Relaxed structures: Fm-3m CaSe(100) on F-43m TiNiSn(100)

2 cells of CaSe(100) on 2 of TiNiSn(100), with [010] along [001]; the film is strained by −0.5% and −0.5% in the plane and +0.4% along its normal. The learned potential PET-MAD placed the film on the substrate, for up to three pairs of terminations. DFT then relaxed up to 6 Å on each side of the interface, with the rest of the substrate held and the rest of the film rigid, and the same atoms of each slab alone.

The interface (14 Ca, 16 Ni, 14 Se, 16 Sn and 16 Ti atoms), relaxed in r2SCAN+rVV10:
76
Lattice="4.1671 4.1671 0 -4.1671 4.1671 0 0 0 56" pbc="T T F"
Ni 0.001 6.252 6.69
Sn -0.001 0.18 7.778
Sn -0.002 3.988 7.777
Ti -1.958 6.255 8.033
Ti 1.958 6.253 8.033
Ni -2.084 4.167 9.374
Ni 2.084 4.166 9.374
Ti 0 0.001 10.823
Ti 0 4.165 10.822
Sn -2.083 6.249 10.88
Sn 2.08 6.249 10.881
Ni 0 2.084 12.321
Ni 0 6.251 12.321
Sn 0 0 13.794
Ti -2.084 2.084 13.794
Ti 2.084 2.084 13.794
Sn 0 4.167 13.794
Ni -2.084 4.167 15.268
Ni 2.084 4.167 15.268
Ti 0 0 16.741
Sn -2.084 2.084 16.741
Sn 2.084 2.084 16.741
Ti 0 4.167 16.741
Ni 0 2.084 18.214
Ni 0 6.251 18.214
Sn 0 0 19.687
Ti -2.084 2.084 19.687
Ti 2.084 2.084 19.687
Sn 0 4.167 19.687
Ni -2.084 4.167 21.161
Ni 2.084 4.167 21.161
Ti 0 0 22.634
Sn -2.084 2.084 22.634
Sn 2.084 2.084 22.634
Ti 0 4.167 22.634
Ni 0 2.084 24.107
Ni 0 6.251 24.107
Ti -2.078 2.084 25.559
Ti 2.077 2.084 25.559
Sn -0.001 4.17 25.588
Sn -0.001 8.331 25.588
Ni -2.084 4.168 27.038
Ni 2.083 4.168 27.038
Sn -2.017 6.251 28.482
Sn 2.013 6.251 28.482
Ti -0.002 0.006 28.576
Ti -0.002 4.162 28.576
Ni -0.002 2.084 29.862
Se -0.003 0.125 31.423
Se -0.003 4.045 31.423
Ca -1.93 6.252 31.58
Ca 1.924 6.252 31.579
Ca -0.004 0.037 34.449
Ca -0.004 4.135 34.449
Se -2.057 6.253 34.479
Se 2.05 6.253 34.478
Ca 2.079 2.087 37.416
Se -0.005 4.17 37.416
Se 4.162 4.17 37.416
Ca 2.079 6.254 37.416
Se 2.079 2.087 40.388
Ca -0.005 4.17 40.388
Ca 4.162 4.17 40.388
Se 2.079 6.254 40.388
Ca 2.079 2.087 43.36
Se -0.005 4.17 43.36
Se 4.162 4.17 43.36
Ca 2.079 6.254 43.36
Ca -0.001 0.005 46.342
Se 2.078 2.087 46.304
Ca -0.001 4.172 46.342
Se 2.078 6.254 46.304
Ca -2.087 2.087 49.204
Ca 2.08 2.087 49.204
Se -0.004 4.17 49.319
Se 4.163 4.17 49.319

The strained slab of Fm-3m CaSe(100) alone (14 Ca and 14 Se atoms), relaxed in r2SCAN+rVV10:
28
Lattice="4.1671 4.1671 0 -4.1671 4.1671 0 0 0 32" pbc="T T F"
Se -0.004 0.004 7.074
Se -0.006 4.173 7.073
Ca -2.087 2.09 7.186
Ca 2.079 2.089 7.185
Ca -0.005 0.005 10.043
Ca -0.007 4.172 10.042
Se 2.077 2.09 10.084
Se 2.076 6.256 10.085
Se -0.006 0.007 13.025
Ca -2.09 2.09 13.025
Ca 2.077 2.09 13.025
Se -0.006 4.174 13.025
Ca -0.006 0.007 15.996
Se -2.09 2.09 15.996
Se 2.077 2.09 15.996
Ca -0.006 4.174 15.996
Se -0.006 0.007 18.968
Ca -2.09 2.09 18.968
Ca 2.077 2.09 18.968
Se -0.006 4.174 18.968
Ca -0.003 0.009 21.95
Se -2.09 2.09 21.912
Se 2.077 2.09 21.912
Ca -0.003 4.176 21.95
Ca -2.089 2.09 24.812
Ca 2.078 2.09 24.812
Se -0.006 0.006 24.927
Se -0.006 4.173 24.927
